Relaxed structures from a DFT study of an O vacancy in amorphous In-Zn oxide (In:Zn = 1:3)

They can include metastable forms and reference structures, such as a clean host or a free molecule. Learned potentials proposed many of the starting structures, and made any amorphous part.

A periodic cell (In18O80Zn54, charge +2), relaxed in r2SCAN:
152
Lattice="12.2725 0 0 0 12.2725 0 0 0 12.2725" pbc="T T T"
O 6.873 1.831 0.105
Zn 2.06 0.528 0.188
Zn 2.186 9.308 0.299
O 9.991 6.575 0.353
In 8.972 1.679 0.453
Zn 3.033 3.242 0.456
O 12.268 12.005 0.493
Zn 5.336 4.996 0.609
O 9.343 10.215 0.618
O 4.576 6.8 0.654
In 10.562 4.502 0.761
O 0.262 5.202 0.831
Zn 8.992 8.226 0.753
Zn 11.946 7.189 0.863
O 11.005 2.455 0.977
O 7.194 5.37 1.156
O 1.883 7.607 1.399
Zn 5.222 10.977 1.535
O 1.986 1.962 1.596
Zn 5.668 2.314 1.614
O 3.816 9.644 1.634
O 4.378 3.784 1.81
O 5.057 0.53 2.214
O 8.858 0.598 2.186
Zn 0.214 2.292 2.216
Zn 7.044 6.821 2.357
O 7.031 10.73 2.372
Zn 9.066 10.841 2.44
Zn 0.315 11.601 2.43
In 3.737 7.595 2.468
O 8.476 8.177 2.647
O 9.814 4.643 2.699
Zn 0.859 5.399 2.748
Zn 7.873 4.249 2.788
Zn 3.311 1.086 2.9
O 11.822 6.912 2.905
Zn 6.994 0.433 2.976
O 6.979 2.628 3.064
Zn 0.763 8.468 3.078
O 11.887 9.977 3.19
O 11.934 0.883 3.427
O 2.676 5.817 3.399
O 5.645 7.588 3.419
Zn 3.281 10.309 3.411
O 2.149 11.827 3.366
In 9.804 6.748 3.583
Zn 9.994 0.881 3.737
In 3.761 4.118 3.88
In 6.793 9.334 3.851
O 0.389 3.787 3.968
O 7.836 5.832 4.002
O 2.489 8.573 4.065
Zn 10.678 3.923 4.262
O 9.479 11.333 4.341
O 3.973 2.108 4.422
O 4.885 10.166 4.561
O 6.855 0.423 4.921
Zn 0.089 1.924 4.998
O 5.458 4.516 4.994
In 6.195 2.49 5.054
Zn 6.069 6.362 5.08
Zn 2.462 6.884 5.124
O 10.224 8.139 5.139
In 10.979 10.13 5.13
O 10.384 2.206 5.152
Zn 1.891 11.96 5.275
O 10.298 5.336 5.532
Zn 5.306 11.797 5.59
Zn 4.195 8.859 5.743
O 7.562 9.614 5.696
Zn 8.338 5.056 5.794
O 2.83 4.136 5.912
Zn 0.942 4.496 5.856
O 4.306 6.966 5.871
Zn 8.146 11.468 5.951
Zn 11.412 7.034 6.15
O 0.465 10.858 6.067
O 7.823 3.268 6.236
O 0.927 6.491 6.157
O 3.527 12.22 6.272
O 1.259 1.452 6.369
In 3.301 2.147 6.603
O 7.42 6.554 6.629
In 8.753 8.309 6.819
Zn 4.098 5.286 6.851
O 5.359 2.055 7.011
In 9.466 2.119 7.031
O 10.12 10.003 7.188
O 3.24 9.222 7.354
Zn 1.34 9.669 7.373
Zn 0.272 0.012 7.472
O 8.559 0.318 7.496
O 5.924 11.353 7.479
O 0.139 4.335 7.633
Zn 10.558 5.027 7.593
O 10.283 6.971 7.816
Zn 6.662 3.358 7.858
In 3.86 11.194 8.113
O 11.233 1.228 8.163
O 5.496 4.84 8.171
Zn 0.955 6.231 8.25
Zn 6.282 0.777 8.348
O 9.51 3.691 8.384
O 1.758 11.371 8.435
O 2.906 6.071 8.485
O 0.566 8.373 8.511
O 7.488 8.477 8.544
O 2.739 2.938 8.697
In 6.827 6.451 8.677
Zn 11.086 9.303 8.685
In 0.53 2.648 8.841
Zn 6.628 10.18 8.827
In 3.615 7.998 9.089
In 9.658 12.071 9.222
O 7.233 2.166 9.281
O 4.78 9.724 9.541
O 4.569 0.303 9.641
In 3.997 4.741 9.753
Zn 10.331 6.683 9.848
O 11.449 11.043 9.865
Zn 3.152 1.6 10.008
O 5.185 6.863 9.968
O 8.133 10.812 10.029
Zn 9.857 3.086 10.124
O 8.41 6.212 10.053
O 12.23 6.206 10.061
Zn 8.46 8.678 10.195
Zn 1.083 11.52 10.21
O 10.348 8.613 10.387
O 1.182 1.207 10.482
Zn 0.603 8.037 10.457
O 11.787 3.336 10.59
O 9.893 1.141 10.899
Zn 6.968 3.131 10.876
O 2.543 8.06 10.904
Zn 4.201 10.815 10.98
O 5.451 4.207 11.139
Zn 0.658 4.782 11.175
Zn 5.47 0.829 11.473
O 2.606 4.722 11.459
Zn 11.797 1.483 11.624
Zn 5.706 7.668 11.617
O 2.417 11.034 11.625
O 8.923 3.722 11.778
Zn 8.214 5.668 11.83
In 11.117 10.39 11.842
O 3.725 1.626 11.87
O 7.374 8.498 11.873
Zn 7.577 10.555 11.928
O 5.799 11.243 11.977
Zn 2.728 6.558 12.154
O 0.159 8.851 12.21

A periodic cell (In18O80Zn54, charge +2), relaxed in HSE06:
152
Lattice="12.2725 0 0 0 12.2725 0 0 0 12.2725" pbc="T T T"
Zn 2.108 0.546 0.089
O 6.875 1.845 0.101
Zn 2.203 9.318 0.311
In 8.95 1.665 0.429
Zn 3.059 3.245 0.449
O 9.994 6.567 0.366
O 12.226 12.01 0.541
O 9.34 10.22 0.608
Zn 5.369 5.017 0.733
O 4.572 6.806 0.679
In 10.553 4.504 0.792
O 0.257 5.178 0.838
Zn 8.991 8.232 0.759
O 10.938 2.445 0.877
Zn 11.939 7.174 0.888
O 7.224 5.4 1.211
O 1.889 7.625 1.433
O 2.008 1.919 1.536
Zn 5.244 10.978 1.514
Zn 5.681 2.305 1.632
O 3.845 9.631 1.634
O 4.374 3.764 1.824
Zn 0.16 1.918 1.897
O 5.055 0.524 2.204
O 8.853 0.586 2.159
Zn 7.078 6.84 2.42
O 7.021 10.711 2.4
Zn 9.046 10.831 2.435
In 3.75 7.598 2.487
Zn 0.323 11.496 2.456
O 9.825 4.633 2.716
O 8.508 8.191 2.661
Zn 7.875 4.257 2.827
Zn 0.841 5.34 2.776
Zn 3.303 1.072 2.886
O 11.823 6.88 2.921
Zn 6.998 0.425 2.976
O 7.005 2.61 3.065
Zn 0.784 8.418 3.108
O 11.889 9.907 3.227
O 2.16 11.788 3.329
O 11.909 0.838 3.364
O 2.685 5.806 3.383
Zn 3.314 10.291 3.408
O 5.648 7.59 3.453
In 9.817 6.755 3.599
Zn 9.98 0.869 3.733
In 3.77 4.128 3.901
In 6.784 9.336 3.881
O 7.877 5.852 4.027
O 0.399 3.89 4.118
O 2.525 8.553 4.084
Zn 10.69 3.952 4.294
O 9.49 11.321 4.336
O 3.943 2.117 4.396
O 4.889 10.142 4.583
Zn 0.128 2.003 4.819
O 6.851 0.423 4.919
O 5.527 4.495 4.877
In 6.2 2.484 5.044
O 10.383 2.205 5.12
Zn 6.05 6.34 5.119
Zn 2.467 6.837 5.115
In 10.963 10.109 5.139
O 10.23 8.125 5.159
Zn 1.873 11.935 5.231
O 10.283 5.342 5.572
Zn 5.307 11.787 5.584
Zn 4.157 8.824 5.737
O 7.588 9.611 5.699
Zn 8.329 5.053 5.809
O 2.869 4.161 5.931
Zn 0.971 4.54 5.926
O 4.296 6.929 5.905
Zn 8.151 11.476 5.946
O 0.455 10.816 6.045
O 1.245 1.388 6.179
O 7.811 3.261 6.246
O 0.952 6.55 6.215
Zn 11.411 7.013 6.172
O 3.52 12.193 6.241
In 3.255 2.114 6.54
O 7.42 6.556 6.648
In 8.764 8.305 6.825
O 5.318 2.08 6.971
In 9.487 2.121 6.995
Zn 4.016 5.313 6.98
O 10.13 9.979 7.201
Zn 0.299 0.042 7.381
O 3.226 9.217 7.356
Zn 1.326 9.668 7.369
O 8.623 0.322 7.477
O 5.918 11.371 7.473
Zn 10.547 5.027 7.617
O 0.139 4.39 7.677
Zn 6.617 3.364 7.842
O 10.29 6.976 7.847
O 11.271 1.234 8.136
In 3.842 11.194 8.075
O 5.495 4.879 8.228
Zn 6.181 0.81 8.34
Zn 0.947 6.257 8.304
O 9.514 3.659 8.371
O 1.749 11.389 8.402
O 2.578 2.729 8.525
O 7.499 8.488 8.539
O 2.914 6.091 8.578
O 0.586 8.403 8.57
In 6.857 6.478 8.684
Zn 11.087 9.295 8.709
In 0.491 2.647 8.805
Zn 6.62 10.185 8.802
In 3.579 8.056 9.109
In 9.655 12.054 9.201
O 7.118 2.181 9.295
O 4.76 9.75 9.511
O 4.534 0.286 9.615
Zn 3.135 1.62 9.943
In 4.146 4.992 9.915
Zn 10.333 6.703 9.883
O 11.425 11.056 9.902
O 5.201 6.952 9.965
O 8.129 10.814 10.008
Zn 9.859 3.109 10.126
O 8.404 6.218 10.065
O 12.233 6.221 10.116
Zn 8.462 8.7 10.192
Zn 1.076 11.517 10.171
O 10.344 8.624 10.414
O 1.178 1.177 10.55
Zn 0.604 8.047 10.505
O 11.8 3.33 10.551
O 9.838 1.142 10.854
Zn 6.989 3.16 10.892
O 2.554 8.055 10.937
Zn 4.206 10.858 10.945
O 5.585 4.364 11.213
Zn 0.663 4.764 11.182
Zn 5.49 0.851 11.43
Zn 11.738 1.444 11.505
O 2.634 4.744 11.463
O 2.417 11.025 11.604
Zn 5.699 7.692 11.663
O 3.768 1.698 11.778
O 8.925 3.736 11.776
Zn 8.209 5.668 11.848
O 7.377 8.505 11.875
In 11.122 10.394 11.869
Zn 7.579 10.559 11.901
O 5.803 11.266 11.958
Zn 2.702 6.567 12.215
O 0.153 8.858 12.25

A periodic cell (In18O80Zn54, charge +2), relaxed in r2SCAN:
152
Lattice="12.2725 0 0 0 12.2725 0 0 0 12.2725" pbc="T T T"
O 6.832 1.825 0.031
Zn 1.735 0.349 0.21
In 8.903 1.6 0.334
Zn 3.154 3.181 0.31
O 10.249 6.604 0.317
Zn 2.208 9.326 0.353
O 12.104 11.98 0.496
O 9.306 10.175 0.606
O 4.593 6.787 0.719
Zn 8.983 8.161 0.739
O 10.823 2.401 0.832
In 10.461 4.496 0.793
Zn 5.425 5.012 0.846
Zn 11.97 7.393 1.004
O 0.324 4.493 1.112
O 2.127 1.856 1.329
O 7.316 5.378 1.314
O 1.823 7.556 1.427
Zn 5.252 11.006 1.404
Zn 5.713 2.256 1.571
O 3.854 9.624 1.613
Zn 0.284 2.5 1.788
O 4.392 3.708 1.784
O 8.831 0.546 2.102
O 5.038 0.509 2.176
O 7.008 10.694 2.356
Zn 9.06 10.818 2.419
Zn 0.216 11.633 2.44
Zn 7.087 6.821 2.487
In 3.739 7.586 2.495
O 8.546 8.164 2.653
Zn 3.284 1.052 2.834
O 9.848 4.671 2.767
Zn 0.876 5.385 2.796
Zn 7 0.397 2.935
Zn 7.902 4.234 2.912
O 11.855 6.921 2.945
O 7.034 2.568 3.03
O 11.994 1.135 3.095
Zn 0.77 8.504 3.228
O 11.866 9.99 3.212
O 2.122 11.777 3.269
O 2.716 5.828 3.41
Zn 3.331 10.313 3.381
Zn 10.065 0.977 3.536
O 5.639 7.558 3.496
In 9.83 6.758 3.673
In 3.754 4.11 3.892
In 6.767 9.324 3.851
O 7.887 5.852 4.104
O 2.527 8.563 4.09
O 0.451 3.948 4.185
Zn 10.746 4.004 4.344
O 9.558 11.433 4.292
O 3.901 2.087 4.359
O 4.877 10.102 4.579
Zn 0.185 2.018 4.726
O 5.564 4.47 4.775
O 6.82 0.379 4.882
O 10.408 2.208 5.048
In 6.197 2.461 4.998
Zn 6.04 6.297 5.174
Zn 2.494 6.83 5.15
O 10.267 8.164 5.216
In 10.94 10.153 5.16
Zn 1.874 11.852 5.187
O 10.286 5.379 5.636
O 7.669 9.638 5.632
Zn 5.286 11.747 5.572
Zn 4.167 8.802 5.769
Zn 8.195 11.511 5.825
Zn 8.339 5.019 5.866
O 2.888 4.149 5.952
Zn 0.982 4.555 6.008
O 4.308 6.895 5.985
O 0.471 10.74 6.04
O 1.222 1.298 6.077
Zn 11.456 7.029 6.228
O 3.504 12.131 6.215
O 7.779 3.229 6.284
O 0.993 6.564 6.26
In 3.231 2.05 6.498
O 7.419 6.517 6.698
O 5.336 1.985 6.915
In 9.54 2.158 6.939
In 8.738 8.321 6.854
Zn 3.935 5.3 7.109
Zn 0.318 0.025 7.346
O 10.088 10.098 7.317
O 8.511 0.386 7.42
O 3.217 9.184 7.374
Zn 1.308 9.608 7.401
O 5.887 11.286 7.469
O 0.06 4.466 7.732
Zn 10.459 5.182 7.789
Zn 6.535 3.276 7.866
O 10.326 7.125 7.892
Zn 6.553 0.712 8.008
O 11.231 1.2 8.053
In 3.827 11.187 8.105
O 5.476 4.796 8.294
O 2.433 2.611 8.4
O 9.479 3.678 8.373
Zn 0.958 6.207 8.422
O 1.717 11.357 8.372
O 7.445 8.47 8.537
O 0.627 8.309 8.618
O 2.907 5.98 8.702
In 6.838 6.433 8.731
Zn 11.06 9.081 8.685
In 0.402 2.661 8.785
Zn 6.562 10.151 8.885
In 9.7 11.901 9.045
In 3.587 7.998 9.119
O 6.875 2.025 9.399
O 4.735 9.738 9.567
O 4.28 0.208 9.733
O 11.473 11.006 9.833
Zn 3.022 1.645 9.939
O 5.184 6.93 9.963
O 8.131 10.783 9.977
Zn 9.832 3.075 10.116
In 4.219 4.758 10.069
O 8.468 6.314 10.116
Zn 1.085 11.5 10.145
Zn 8.437 8.624 10.18
O 0.006 6.201 10.322
Zn 10.391 6.659 10.393
O 10.322 8.642 10.48
O 1.179 1.164 10.626
O 11.773 3.323 10.559
Zn 0.67 8.06 10.56
O 9.811 1.097 10.733
Zn 5.685 0.961 10.9
Zn 6.937 3.202 10.898
O 4.248 2.71 11.014
O 2.601 8.111 10.978
Zn 4.185 10.878 11.008
O 6.037 4.817 11.254
Zn 0.665 4.674 11.353
Zn 11.665 1.432 11.519
O 2.611 4.812 11.544
O 2.376 11.022 11.64
O 8.883 3.753 11.717
Zn 7.894 5.553 11.744
Zn 5.69 7.655 11.655
In 11.045 10.375 11.784
O 7.363 8.487 11.89
Zn 7.568 10.551 11.887
O 5.848 11.397 11.87
Zn 2.738 6.599 12.198
O 0.197 8.954 12.248

A periodic cell (In18O80Zn54, charge +2), relaxed in HSE06:
152
Lattice="12.2725 0 0 0 12.2725 0 0 0 12.2725" pbc="T T T"
O 6.838 1.821 0.032
Zn 1.728 0.347 0.203
In 8.903 1.605 0.338
Zn 3.165 3.19 0.306
O 10.237 6.583 0.315
Zn 2.206 9.324 0.347
O 12.107 11.965 0.502
O 9.313 10.182 0.593
O 4.595 6.803 0.727
Zn 8.981 8.172 0.733
O 10.821 2.4 0.815
In 10.456 4.486 0.811
Zn 5.423 5.029 0.852
Zn 11.962 7.372 0.997
O 0.306 4.496 1.107
O 2.132 1.858 1.322
O 7.305 5.396 1.323
O 1.831 7.575 1.437
Zn 5.273 11.008 1.407
Zn 5.726 2.25 1.587
O 3.87 9.623 1.617
Zn 0.281 2.479 1.771
O 4.407 3.704 1.78
O 8.826 0.55 2.097
O 5.048 0.506 2.188
O 7.01 10.684 2.389
Zn 9.045 10.817 2.411
Zn 7.102 6.84 2.501
In 3.743 7.594 2.495
Zn 0.222 11.629 2.452
O 8.568 8.158 2.643
Zn 3.288 1.055 2.83
O 9.84 4.671 2.77
Zn 0.868 5.368 2.804
Zn 7.883 4.253 2.912
O 11.851 6.91 2.936
Zn 7.002 0.394 2.958
O 7.041 2.569 3.048
O 11.983 1.132 3.092
Zn 0.779 8.488 3.216
O 11.892 9.984 3.232
O 2.135 11.776 3.277
O 2.725 5.81 3.392
Zn 3.335 10.306 3.374
Zn 10.062 0.962 3.543
O 5.64 7.572 3.498
In 9.831 6.759 3.666
In 3.776 4.113 3.892
In 6.739 9.332 3.876
O 7.898 5.865 4.11
O 2.541 8.55 4.088
O 0.435 3.949 4.199
O 9.572 11.418 4.292
O 3.897 2.101 4.354
Zn 10.733 4.002 4.35
O 4.867 10.107 4.597
Zn 0.166 2.021 4.719
O 5.583 4.468 4.755
O 6.825 0.383 4.904
In 6.208 2.465 5.006
O 10.392 2.205 5.057
Zn 2.5 6.808 5.131
Zn 6.035 6.299 5.177
O 10.269 8.156 5.2
In 10.948 10.138 5.158
Zn 1.872 11.849 5.191
O 10.276 5.369 5.642
O 7.671 9.627 5.63
Zn 5.282 11.751 5.586
Zn 4.139 8.799 5.773
Zn 8.213 11.501 5.825
Zn 8.33 5.022 5.87
O 1.223 1.295 6.05
O 2.905 4.152 5.952
Zn 0.998 4.563 6.008
O 4.302 6.892 5.98
O 0.465 10.736 6.045
O 0.993 6.569 6.242
Zn 11.447 7.013 6.215
O 3.5 12.138 6.231
O 7.776 3.228 6.302
In 3.224 2.048 6.479
O 7.412 6.517 6.706
In 8.741 8.312 6.841
O 5.328 1.993 6.9
In 9.539 2.157 6.944
Zn 3.931 5.312 7.123
Zn 0.332 0.033 7.337
O 10.088 10.075 7.293
O 8.534 0.384 7.43
O 3.223 9.189 7.394
Zn 1.316 9.617 7.414
O 5.878 11.297 7.481
O 0.074 4.48 7.732
Zn 10.468 5.173 7.783
Zn 6.506 3.279 7.87
O 10.32 7.12 7.874
Zn 6.568 0.722 7.984
O 11.243 1.208 8.049
In 3.825 11.197 8.114
O 5.476 4.811 8.312
O 2.396 2.568 8.368
O 9.505 3.662 8.373
Zn 0.962 6.222 8.421
O 1.72 11.36 8.378
O 7.454 8.465 8.522
O 0.613 8.315 8.614
O 2.914 5.996 8.715
In 6.843 6.441 8.733
Zn 11.039 9.056 8.671
In 0.386 2.673 8.766
Zn 6.558 10.137 8.866
In 3.594 8.008 9.13
In 9.698 11.907 9.063
O 6.854 2.024 9.401
O 4.731 9.744 9.565
O 4.269 0.211 9.74
Zn 3.022 1.662 9.925
O 11.456 11.026 9.854
O 5.192 6.944 9.956
O 8.129 10.785 9.958
Zn 9.836 3.078 10.127
In 4.225 4.787 10.082
O 8.46 6.308 10.11
Zn 1.081 11.514 10.144
Zn 8.438 8.616 10.166
O 0.002 6.202 10.328
Zn 10.387 6.667 10.426
O 11.784 3.315 10.541
O 10.319 8.645 10.476
O 1.188 1.164 10.647
Zn 0.671 8.058 10.553
O 9.793 1.097 10.741
Zn 5.709 0.935 10.881
Zn 6.899 3.196 10.911
O 4.238 2.747 10.987
O 2.6 8.111 10.972
Zn 4.182 10.885 11.005
Zn 0.664 4.672 11.349
O 6.034 4.83 11.259
Zn 11.657 1.421 11.498
O 2.612 4.83 11.547
O 2.376 11.014 11.642
O 8.887 3.753 11.729
Zn 7.898 5.538 11.745
Zn 5.689 7.66 11.653
In 11.055 10.367 11.789
O 7.368 8.483 11.877
Zn 7.575 10.543 11.856
O 5.852 11.388 11.871
Zn 2.743 6.613 12.208
O 0.184 8.936 12.246

A periodic cell (In18O80Zn54, charge +2), relaxed in r2SCAN:
152
Lattice="12.2725 0 0 0 12.2725 0 0 0 12.2725" pbc="T T T"
Zn 2.066 0.514 0.118
Zn 5.399 0.827 0.057
O 0.225 9.128 0.103
Zn 2.275 9.3 0.218
O 7 2.005 0.32
O 0.084 12.216 0.376
Zn 3.116 3.195 0.476
Zn 5.385 5.063 0.6
In 10.646 5.098 0.65
O 4.668 6.853 0.56
O 9.345 10.26 0.596
In 9.135 2.041 0.709
Zn 8.892 8.291 0.795
O 0.341 4.424 1.171
O 7.288 5.285 1.154
O 10.219 6.999 1.343
O 1.887 7.417 1.308
O 2.09 1.911 1.549
O 3.844 9.552 1.539
Zn 5.292 10.809 1.508
O 4.447 3.834 1.775
Zn 5.793 2.514 1.873
Zn 12.104 8.455 1.864
O 5.063 0.56 2.063
O 8.993 0.583 2.164
O 9.979 3.695 2.233
Zn 0.5 2.775 2.338
Zn 1.084 5.843 2.315
Zn 7.148 6.711 2.393
In 3.781 7.45 2.434
O 7.045 10.758 2.351
Zn 0.226 11.824 2.374
Zn 9.344 10.816 2.464
Zn 8.104 4.146 2.658
O 8.335 8.3 2.744
O 11.45 10.165 2.81
Zn 7.129 0.395 2.911
Zn 3.286 1.014 2.896
O 11.883 1.227 3.099
O 7.174 2.549 3.174
O 2.757 5.758 3.245
O 2.1 11.719 3.249
O 12.09 7.077 3.282
Zn 3.262 10.218 3.296
In 9.92 7.039 3.501
O 5.711 7.416 3.477
Zn 10.045 0.917 3.772
O 8.291 5.699 3.829
In 6.732 9.303 3.777
In 3.781 4.177 3.892
O 2.792 8.459 4.019
Zn 10.756 3.816 4.12
O 0.468 3.587 4.242
O 3.979 2.134 4.357
O 9.43 11.34 4.4
Zn 1.086 7.843 4.566
O 4.852 10.047 4.575
O 6.674 0.335 4.83
O 5.609 4.546 4.809
In 6.213 2.471 5.047
Zn 0.05 1.747 5.088
Zn 6.218 6.33 5.142
In 11.092 10.25 5.074
O 10.306 2.19 5.214
O 10.286 8.217 5.219
Zn 1.647 11.408 5.163
Zn 5.051 11.808 5.365
O 10.444 5.17 5.522
Zn 3.79 8.553 5.619
O 0.777 9.559 5.562
O 12.147 12.075 5.569
Zn 8.491 4.92 5.688
O 7.546 9.477 5.698
Zn 1.07 4.649 5.757
Zn 8.024 11.446 5.765
O 2.98 4.239 5.948
O 3.257 12.175 6.039
O 0.966 6.614 6.08
Zn 11.357 6.859 6.145
O 7.777 3.227 6.29
In 3.264 2.175 6.511
O 5.032 7.316 6.459
O 7.678 6.469 6.562
O 5.298 1.836 6.91
O 1.191 1.866 6.866
Zn 4.063 5.533 6.872
In 8.918 8.259 6.881
Zn 6.045 8.996 6.854
In 9.357 1.99 7.079
O 8.226 0.182 7.398
Zn 1.181 9.255 7.412
O 10.163 9.976 7.438
O 5.677 10.86 7.439
Zn 0.175 0.169 7.466
O 3.196 9.098 7.453
Zn 10.624 4.831 7.57
O 0.282 4.562 7.729
Zn 6.534 3.21 7.844
In 3.549 11.15 7.843
O 10.327 6.831 7.881
Zn 6.254 0.492 8.13
O 5.517 4.784 8.058
Zn 1.077 6.32 8.091
O 10.869 0.971 8.231
O 1.437 11.104 8.159
O 9.534 3.591 8.446
O 7.36 8.476 8.421
O 2.952 6.068 8.483
In 6.809 6.375 8.545
In 0.902 2.824 8.752
O 3.07 3.061 8.785
O 0.55 8.076 8.819
In 9.639 11.638 8.834
Zn 11.16 9.127 8.892
O 7.05 1.937 9.175
In 3.59 7.952 9.206
Zn 6.486 10.199 9.193
O 4.423 0.028 9.324
In 4.143 4.728 9.752
Zn 3.334 1.507 9.884
Zn 10.259 6.492 9.865
O 5.19 6.722 9.931
O 11.453 10.938 9.927
O 8.157 10.71 10.001
O 1.344 1.069 10.122
O 8.285 6.268 10.059
O 4.944 9.377 10.069
Zn 1.137 11.369 10.055
Zn 10.014 2.967 10.155
Zn 8.407 8.5 10.201
O 12.029 3.185 10.491
O 10.306 8.407 10.486
Zn 6.68 2.607 10.814
Zn 0.337 7.783 10.907
O 2.381 7.986 10.913
Zn 4.266 10.996 10.858
O 5.819 4.294 11.096
O 11.72 6.003 11.113
O 9.989 1.275 11.233
Zn 11.931 1.298 11.22
Zn 0.753 4.545 11.412
O 2.712 4.671 11.46
Zn 7.734 5.15 11.499
Zn 5.617 7.916 11.45
O 2.461 11.05 11.506
O 3.794 1.639 11.74
O 9.287 3.932 11.784
O 7.372 8.563 11.882
Zn 7.659 10.631 11.943
In 11.126 10.605 11.935
O 5.866 11.304 11.953
Zn 2.817 6.519 12.101

A periodic cell (In18O80Zn54, charge +2), relaxed in HSE06:
152
Lattice="12.2725 0 0 0 12.2725 0 0 0 12.2725" pbc="T T T"
Zn 2.083 0.535 0.074
Zn 5.429 0.826 0.073
O 0.241 9.134 0.079
Zn 2.3 9.318 0.175
O 6.995 2.038 0.312
O 0.111 12.222 0.375
Zn 3.136 3.195 0.469
Zn 5.373 5.088 0.602
O 4.652 6.875 0.566
O 9.352 10.277 0.597
In 9.115 2.058 0.726
In 10.641 5.071 0.653
Zn 8.932 8.299 0.747
O 0.324 4.416 1.176
O 7.265 5.3 1.161
O 10.128 6.92 1.337
O 1.875 7.43 1.326
O 2.102 1.911 1.537
O 3.846 9.552 1.546
Zn 5.297 10.805 1.497
O 4.441 3.854 1.777
Zn 5.804 2.559 1.862
Zn 0.032 8.489 1.894
O 5.087 0.579 2.063
O 8.918 0.606 2.171
O 9.958 3.659 2.223
Zn 0.515 2.762 2.342
Zn 1.077 5.826 2.328
Zn 7.185 6.741 2.388
In 3.777 7.452 2.438
O 7.005 10.762 2.417
Zn 9.111 10.828 2.441
Zn 0.29 11.839 2.374
Zn 8.107 4.183 2.666
O 8.339 8.354 2.723
O 11.645 10.134 2.818
Zn 7.058 0.44 2.928
Zn 3.305 1.032 2.89
O 11.875 1.219 3.082
O 7.148 2.6 3.191
O 2.771 5.747 3.218
O 12.084 7.07 3.273
Zn 3.266 10.201 3.304
O 2.15 11.733 3.273
In 9.927 7.097 3.457
O 5.716 7.415 3.462
Zn 10.047 0.884 3.738
O 8.328 5.739 3.827
In 6.71 9.279 3.801
In 3.795 4.19 3.901
O 2.791 8.441 4.021
Zn 10.739 3.78 4.13
O 0.452 3.565 4.249
O 9.461 11.289 4.348
O 3.981 2.156 4.353
Zn 1.085 7.823 4.586
O 4.848 10.033 4.599
O 5.597 4.558 4.839
O 6.681 0.351 4.852
In 11.158 10.227 4.95
Zn 0.028 1.726 5.079
In 6.215 2.488 5.059
Zn 6.208 6.344 5.144
O 10.285 2.142 5.208
O 10.296 8.223 5.205
Zn 1.666 11.41 5.174
Zn 5.078 11.784 5.406
O 10.44 5.108 5.556
Zn 3.766 8.558 5.636
O 0.796 9.551 5.576
O 12.156 12.056 5.552
Zn 8.488 4.94 5.694
O 7.558 9.474 5.69
Zn 8.063 11.444 5.733
Zn 1.061 4.62 5.774
O 2.978 4.23 5.944
O 0.933 6.59 6.077
Zn 11.319 6.818 6.126
O 3.271 12.178 6.056
O 7.779 3.232 6.293
In 3.262 2.169 6.484
O 5.02 7.323 6.453
O 7.67 6.487 6.562
Zn 6.056 8.992 6.84
O 1.203 1.86 6.884
O 5.285 1.854 6.898
Zn 4.063 5.519 6.883
In 8.93 8.258 6.876
In 9.352 1.976 7.074
Zn 0.163 0.164 7.45
O 8.23 0.177 7.377
Zn 1.167 9.265 7.434
O 5.662 10.857 7.428
O 3.188 9.103 7.477
O 10.132 9.933 7.501
Zn 10.642 4.796 7.584
O 0.3 4.55 7.747
Zn 6.532 3.216 7.839
In 3.536 11.148 7.846
O 10.314 6.801 7.877
Zn 6.257 0.504 8.105
O 5.52 4.793 8.074
Zn 1.074 6.326 8.081
O 10.844 0.926 8.221
O 1.432 11.112 8.166
O 9.55 3.549 8.447
O 7.349 8.469 8.407
O 2.953 6.079 8.485
In 6.798 6.383 8.539
In 0.94 2.826 8.761
O 3.082 3.076 8.808
O 0.529 8.074 8.826
In 9.631 11.603 8.807
Zn 11.139 9.117 8.953
O 7.016 1.941 9.178
In 3.587 7.952 9.21
Zn 6.47 10.183 9.169
O 4.42 0.022 9.304
In 4.136 4.748 9.756
Zn 3.357 1.51 9.883
Zn 10.244 6.484 9.866
O 5.184 6.735 9.924
O 8.262 6.26 10.045
O 8.137 10.718 9.965
O 11.432 10.934 9.974
O 1.363 1.073 10.149
O 4.933 9.379 10.066
Zn 1.118 11.376 10.057
Zn 10.023 2.962 10.171
Zn 8.385 8.477 10.177
O 12.047 3.177 10.474
O 10.27 8.375 10.521
Zn 6.659 2.639 10.807
Zn 4.287 11.015 10.845
Zn 0.327 7.772 10.914
O 2.383 7.976 10.909
O 5.8 4.32 11.096
O 11.713 5.991 11.118
Zn 11.927 1.3 11.221
O 9.996 1.299 11.288
Zn 0.744 4.542 11.417
Zn 5.61 7.929 11.447
O 2.706 4.683 11.466
Zn 7.729 5.165 11.511
O 2.481 11.059 11.487
O 3.832 1.644 11.735
O 9.277 3.944 11.784
O 7.373 8.568 11.87
Zn 7.675 10.622 11.881
In 11.152 10.624 11.989
O 5.878 11.302 11.962
Zn 2.814 6.529 12.111
